Relaxed point defects in Nb9VO25 (I-4)

Each is one defect in a periodic cell, named by the atoms that it adds and removes. Nearby atoms may have rearranged, and its site needn't be the most stable one. Unless it was free, the lattice is the bulk crystal's, which may come from another functional.

F in place of one O atom (FNb54O149V6, charge +1), loosely relaxed in r2SCAN:
210
Lattice="7.895 7.895 9.5453 -7.895 7.895 9.5453 0 -15.7901 3.8181" pbc="T T T"
O 0.136 -0.02 1.916
Nb 0.004 -15.784 3.823
O -0.152 -11.346 3.788
O 1.178 -7.113 3.813
O 0.219 -4.392 3.799
Nb -1.687 -3.459 3.829
O -0.825 -1.827 3.828
O 1.827 -0.91 3.808
Nb -0.042 0.001 3.815
O -1.827 0.808 3.803
O 0.84 1.817 3.829
V -0.033 -7.925 4.784
O 1.786 -11.807 5.729
O 0.785 -9.101 5.704
O -0.799 -6.718 5.709
O 2.323 -5.379 5.703
O -1.764 -3.994 5.727
O 0.132 -0.023 5.715
O -3.986 1.787 5.72
O 1.786 3.983 5.725
Nb -2.754 -6.074 5.765
Nb 1.671 -12.336 7.646
O -0.154 -11.356 7.607
Nb -1.813 -10.627 7.599
O 2.479 -10.202 7.642
O 1.195 -7.084 7.646
O 3.915 -6.116 7.628
O -2.475 -5.582 7.642
Nb 1.821 -5.145 7.605
O 0.16 -4.433 7.617
Nb -1.684 -3.447 7.641
O -3.451 -2.779 7.606
O -0.808 -1.827 7.628
Nb 3.452 -1.682 7.637
Nb -0.002 0.005 7.624
O 4.449 0.155 7.629
O -1.827 0.807 7.563
Nb -3.447 1.691 7.618
O 0.803 1.843 7.645
O -5.579 2.48 7.625
O 3.458 2.78 7.609
Nb 1.689 3.453 7.643
O -0.144 4.449 7.608
Nb -1.808 5.159 7.599
O 2.486 5.581 7.642
O -3.9 6.117 7.629
O -2.775 -12.342 7.652
O -1.19 -8.697 7.657
O 2.793 -3.455 7.654
O 1.845 -0.807 7.675
O -4.432 -0.148 7.664
Nb 5.158 1.82 7.677
O -2.772 3.453 7.658
V 0.005 -7.887 8.584
O 4.449 -10.665 9.518
O -2.308 -10.378 9.534
Nb -4.441 -9.579 9.532
O 0.807 -9.081 9.516
O -0.796 -6.696 9.517
Nb 4.449 -6.208 9.532
O 2.316 -5.415 9.536
O -4.435 -5.11 9.522
O -1.78 -3.975 9.543
Nb 6.085 -2.74 9.503
O 3.993 -1.777 9.543
O -0.001 0.009 9.534
O -3.969 1.78 9.54
Nb -6.075 2.747 9.505
O 1.793 3.979 9.546
O 4.446 5.113 9.536
O -2.307 5.416 9.538
Nb -4.441 6.21 9.522
O 0.804 6.7 9.524
O -6.049 7.088 9.479
Nb 2.741 -9.705 9.577
O 3.457 -8.044 9.568
O -3.449 -7.74 9.566
Nb -2.736 -6.079 9.579
O 5.117 -4.44 9.559
O -5.409 -2.304 9.553
O -6.691 0.81 9.585
O 5.417 2.308 9.555
O -5.104 4.44 9.558
Nb 6.215 4.451 9.566
Nb 2.738 6.071 9.578
O 7.091 6.068 9.58
O 3.454 7.737 9.567
Nb 1.814 -5.156 11.418
O 0.154 -4.441 11.427
O -3.448 -2.764 11.436
O 5.589 -2.483 11.445
Nb 3.454 -1.69 11.444
O -7.098 -1.196 11.431
O 1.841 -0.805 11.436
Nb 0.01 0.001 11.447
O -1.833 0.797 11.439
O 7.098 1.188 11.435
Nb -3.441 1.685 11.437
O 3.461 2.779 11.446
O -0.144 4.445 11.426
Nb -1.809 5.147 11.415
O -1.193 -8.693 11.477
O 1.194 -7.093 11.481
O 3.926 -6.119 11.453
O -2.479 -5.581 11.464
O -6.104 -3.906 11.456
O 2.784 -3.457 11.47
Nb -1.683 -3.443 11.455
Nb -5.153 -1.809 11.491
O -0.795 -1.833 11.456
O -4.452 -0.14 11.492
O 4.445 0.149 11.486
O 0.808 1.839 11.458
Nb 5.158 1.81 11.492
O -5.565 2.519 11.453
O -2.763 3.447 11.479
Nb 1.693 3.451 11.464
O 6.133 3.901 11.462
O 2.484 5.58 11.462
O -3.935 6.089 11.462
O -1.206 7.093 11.486
O 1.181 8.701 11.483
V 0 -7.894 12.413
V -0.008 7.893 12.413
O -0.801 -6.698 13.343
O -4.44 -5.115 13.346
Nb 6.066 -2.774 13.324
Nb -6.108 2.61 13.327
O 4.448 5.104 13.347
O 0.807 6.703 13.339
O -0.821 9.085 13.345
O -4.429 10.7 13.34
O -3.448 -7.741 13.419
O 6.065 -7.099 13.405
Nb 4.437 -6.233 13.353
Nb -2.737 -6.076 13.394
O -7.096 -6.049 13.374
O 2.315 -5.419 13.354
O 5.112 -4.458 13.385
Nb -6.207 -4.44 13.373
O -1.778 -3.966 13.36
O -5.418 -2.308 13.373
O 3.98 -1.791 13.36
O 6.67 -0.806 13.404
O 0.007 0.011 13.358
O -3.984 1.794 13.358
O 5.442 2.308 13.374
O 1.786 3.984 13.366
F -5.021 4.412 13.376
O -2.311 5.419 13.354
Nb 2.742 6.081 13.396
Nb -4.36 6.394 13.351
O 3.473 7.736 13.385
O -3.477 8.109 13.376
Nb 4.428 9.594 13.351
Nb -2.712 9.815 13.399
O 2.321 10.371 13.353
Nb 1.815 -5.152 15.233
O 3.454 2.782 15.245
O -0.147 4.449 15.243
Nb -1.813 5.151 15.235
Nb 1.812 10.64 15.237
O 0.152 11.357 15.238
O 3.905 -6.114 15.27
O -2.467 -5.554 15.275
O 0.153 -4.438 15.251
O 2.776 -3.452 15.294
Nb -1.671 -3.434 15.264
O -3.443 -2.757 15.257
O 5.582 -2.485 15.264
Nb -5.146 -1.817 15.307
O -0.787 -1.828 15.275
Nb 3.453 -1.686 15.261
O 1.842 -0.797 15.259
O -4.468 -0.139 15.279
Nb 0.013 0.016 15.269
O 4.444 0.153 15.298
O -1.838 0.791 15.257
Nb -3.444 1.684 15.262
O 0.802 1.849 15.289
O -2.764 3.445 15.288
Nb 1.684 3.466 15.284
O 2.484 5.587 15.278
O -3.936 6.09 15.254
O -1.203 7.094 15.293
O 1.187 8.702 15.29
O -2.468 10.235 15.283
O 2.779 12.34 15.291
Nb -1.677 12.363 15.301
V -0.005 7.896 16.221
O -1.784 -3.977 17.183
O 3.986 -1.785 17.178
O 0.001 0 17.182
O 1.791 3.99 17.182
O -2.31 5.417 17.167
Nb 2.744 6.087 17.216
O 0.807 6.708 17.152
O -0.8 9.095 17.153
O -1.776 11.824 17.191
O -0.795 -1.82 19.116
O 1.842 -0.797 19.081
Nb 0.013 0.021 19.091
O -1.83 0.811 19.076
O 0.812 1.848 19.105
Nb 1.697 3.464 19.102
O -0.146 4.446 19.057
O -1.195 7.096 19.107
O 0.159 11.354 19.058
V 0 7.892 20.042
O -0.001 0.012 21.007

F in place of one O atom (FNb27O74V3, charge +1), loosely relaxed in HSE06:
105
Lattice="0 0 -11.4544 7.895 -7.895 -5.7272 -7.895 -7.895 -5.7272" pbc="T T T"
Nb -0.013 -15.763 -19.1
O 0.784 -13.939 -19.07
O -2.767 -12.373 -19.058
Nb 1.679 -12.334 -19.085
O -0.176 -11.359 -19.122
Nb -1.827 -10.655 -19.123
O 1.775 -11.804 -17.185
O 4.46 -10.685 -17.209
O -2.327 -10.395 -17.181
Nb 2.741 -9.729 -17.151
Nb -4.359 -9.376 -17.185
O 0.852 -9.032 -17.22
O -6.053 -8.783 -17.187
O 3.483 -8.087 -17.148
Nb -0.008 -15.761 -15.278
O 0.772 -13.932 -15.275
Nb 1.665 -12.327 -15.267
O -0.178 -11.354 -15.309
Nb -1.833 -10.652 -15.305
O 2.489 -10.219 -15.273
O -3.936 -9.685 -15.286
O -7.766 -7.926 -15.28
O 3.913 -6.129 -15.268
O -2.493 -5.55 -15.272
O -2.766 -12.375 -15.238
O -1.17 -8.741 -15.241
O 1.156 -7.037 -15.224
V -0.007 -7.896 -14.327
O 1.765 -11.817 -13.367
O 4.456 -10.668 -13.394
O -2.318 -10.395 -13.363
Nb -4.454 -9.566 -13.362
O 0.836 -9.052 -13.407
O -6.049 -8.706 -13.352
O -3.461 -7.719 -13.361
O 6.061 -7.096 -13.389
O -0.85 -6.74 -13.405
Nb 4.441 -6.212 -13.371
O 2.332 -5.373 -13.352
O -4.468 -5.124 -13.387
O -1.759 -3.974 -13.364
Nb 2.75 -9.719 -13.329
O 3.461 -8.068 -13.321
Nb -2.758 -6.067 -13.333
O -0.19 -11.374 -11.486
Nb -1.857 -10.684 -11.488
O 2.483 -10.215 -11.454
O -3.913 -9.669 -11.451
O -7.822 -7.943 -11.456
O -2.486 -5.579 -11.453
Nb 1.786 -5.269 -11.482
O 0.227 -4.39 -11.472
Nb -1.688 -3.445 -11.452
O 0.815 -13.962 -11.447
O -2.79 -12.38 -11.428
Nb 1.644 -12.336 -11.449
O -1.191 -8.75 -11.396
O 1.134 -7.065 -11.44
O 3.914 -6.119 -11.448
F 2.851 -3.459 -11.432
O -0.835 -1.821 -11.447
V -0.042 -7.93 -10.481
O 1.771 -11.82 -9.552
O 4.464 -10.664 -9.566
Nb -4.454 -9.567 -9.551
O 0.827 -9.061 -9.58
O -6.045 -8.697 -9.57
O -0.851 -6.755 -9.577
O 2.325 -5.378 -9.558
O -4.478 -5.13 -9.576
O -1.765 -3.976 -9.554
O -2.321 -10.403 -9.543
Nb 2.767 -9.731 -9.518
O 3.448 -8.068 -9.527
O -3.46 -7.718 -9.494
O 6.056 -7.106 -9.537
Nb 4.441 -6.216 -9.546
Nb -2.778 -6.057 -9.516
Nb 1.823 -5.118 -7.665
O 0.177 -4.403 -7.65
Nb -1.679 -3.424 -7.652
O -0.824 -1.813 -7.65
O 2.489 -10.219 -7.638
O -3.937 -9.687 -7.617
O -1.17 -8.743 -7.584
O -7.767 -7.927 -7.632
O 1.134 -7.03 -7.602
O 3.911 -6.136 -7.631
O -2.488 -5.547 -7.642
O 2.79 -3.441 -7.61
V -0.012 -7.882 -6.68
O -0.873 -6.736 -5.764
O -4.461 -5.1 -5.759
Nb 7.849 -7.893 -5.734
O -3.487 -7.666 -5.713
O 6.062 -7.091 -5.736
Nb 4.415 -6.235 -5.733
Nb -2.745 -5.954 -5.7
O 2.324 -5.408 -5.728
O -1.786 -3.97 -5.731
O 0.174 -4.416 -3.859
Nb 1.827 -5.124 -3.849
Nb -1.663 -3.429 -3.799
O 2.78 -3.436 -3.799
O -0.814 -1.818 -3.791

F in place of one O atom (FNb27O74V3, atomic moments summing to 0.9 μB), loosely relaxed in HSE06:
105
Lattice="0 0 -11.4544 7.895 -7.895 -5.7272 -7.895 -7.895 -5.7272" pbc="T T T"
Nb -0.015 -15.765 -19.115
O 0.782 -13.942 -19.075
O -2.771 -12.38 -19.058
Nb 1.681 -12.335 -19.086
O -0.184 -11.362 -19.119
Nb -1.831 -10.652 -19.127
O 1.77 -11.806 -17.185
O 4.463 -10.682 -17.195
O -2.338 -10.405 -17.182
Nb 2.741 -9.733 -17.157
Nb -4.36 -9.375 -17.186
O 0.847 -9.035 -17.221
O -6.055 -8.78 -17.191
O 3.477 -8.084 -17.157
Nb -0.01 -15.764 -15.293
O 0.771 -13.937 -15.276
Nb 1.671 -12.329 -15.268
O -0.186 -11.358 -15.306
Nb -1.835 -10.65 -15.308
O 2.483 -10.222 -15.27
O -3.941 -9.684 -15.289
O -7.768 -7.923 -15.285
O 3.912 -6.132 -15.269
O -2.495 -5.545 -15.266
O -2.771 -12.382 -15.244
O -1.184 -8.747 -15.235
O 1.162 -7.036 -15.219
V -0.011 -7.899 -14.328
O 1.763 -11.819 -13.366
O 4.458 -10.667 -13.386
O -2.328 -10.408 -13.367
Nb -4.458 -9.571 -13.361
O 0.829 -9.054 -13.406
O -6.054 -8.71 -13.355
O -3.467 -7.719 -13.363
O 6.058 -7.102 -13.39
O -0.852 -6.739 -13.407
Nb 4.437 -6.214 -13.373
O 2.334 -5.368 -13.355
O -4.473 -5.124 -13.38
O -1.762 -3.971 -13.359
Nb 2.742 -9.724 -13.335
O 3.455 -8.07 -13.329
Nb -2.754 -6.068 -13.328
O 0.813 -13.965 -11.451
Nb 1.658 -12.338 -11.45
O -0.195 -11.378 -11.482
Nb -1.853 -10.674 -11.491
O 2.482 -10.221 -11.454
O -3.921 -9.669 -11.453
O -7.821 -7.936 -11.461
O 3.91 -6.122 -11.451
O -2.491 -5.576 -11.451
Nb 1.786 -5.272 -11.484
O 0.227 -4.388 -11.468
Nb -1.687 -3.447 -11.453
O -2.794 -12.383 -11.431
O -1.211 -8.757 -11.39
O 1.138 -7.061 -11.432
F 2.849 -3.455 -11.433
O -0.832 -1.819 -11.448
V -0.047 -7.93 -10.483
O 4.464 -10.662 -9.558
Nb -4.458 -9.573 -9.552
O 0.823 -9.069 -9.586
O -6.052 -8.702 -9.569
O -0.857 -6.75 -9.577
O 2.328 -5.371 -9.56
O -4.482 -5.128 -9.57
O 1.767 -11.82 -9.55
O -2.332 -10.416 -9.543
Nb 2.752 -9.731 -9.522
O 3.442 -8.068 -9.535
O -3.468 -7.719 -9.496
O 6.054 -7.11 -9.541
Nb 4.437 -6.218 -9.548
Nb -2.77 -6.062 -9.512
O -1.766 -3.975 -9.55
Nb 1.82 -5.129 -7.668
Nb -1.685 -3.428 -7.653
O -0.824 -1.814 -7.651
O 2.487 -10.222 -7.635
O -3.941 -9.686 -7.617
O -1.182 -8.75 -7.58
O -7.774 -7.925 -7.637
O 1.145 -7.029 -7.597
O 3.91 -6.137 -7.635
O -2.496 -5.544 -7.637
O 0.178 -4.406 -7.646
O 2.787 -3.439 -7.611
V -0.012 -7.888 -6.683
O -0.873 -6.735 -5.764
Nb 7.846 -7.888 -5.749
O -3.489 -7.667 -5.714
O 6.06 -7.092 -5.737
Nb 4.412 -6.229 -5.734
Nb -2.729 -5.958 -5.695
O 2.326 -5.399 -5.729
O -4.464 -5.104 -5.747
O -1.787 -3.972 -5.727
O 0.175 -4.415 -3.853
Nb 1.821 -5.134 -3.85
Nb -1.674 -3.429 -3.8
O 2.779 -3.434 -3.799
O -0.815 -1.817 -3.797
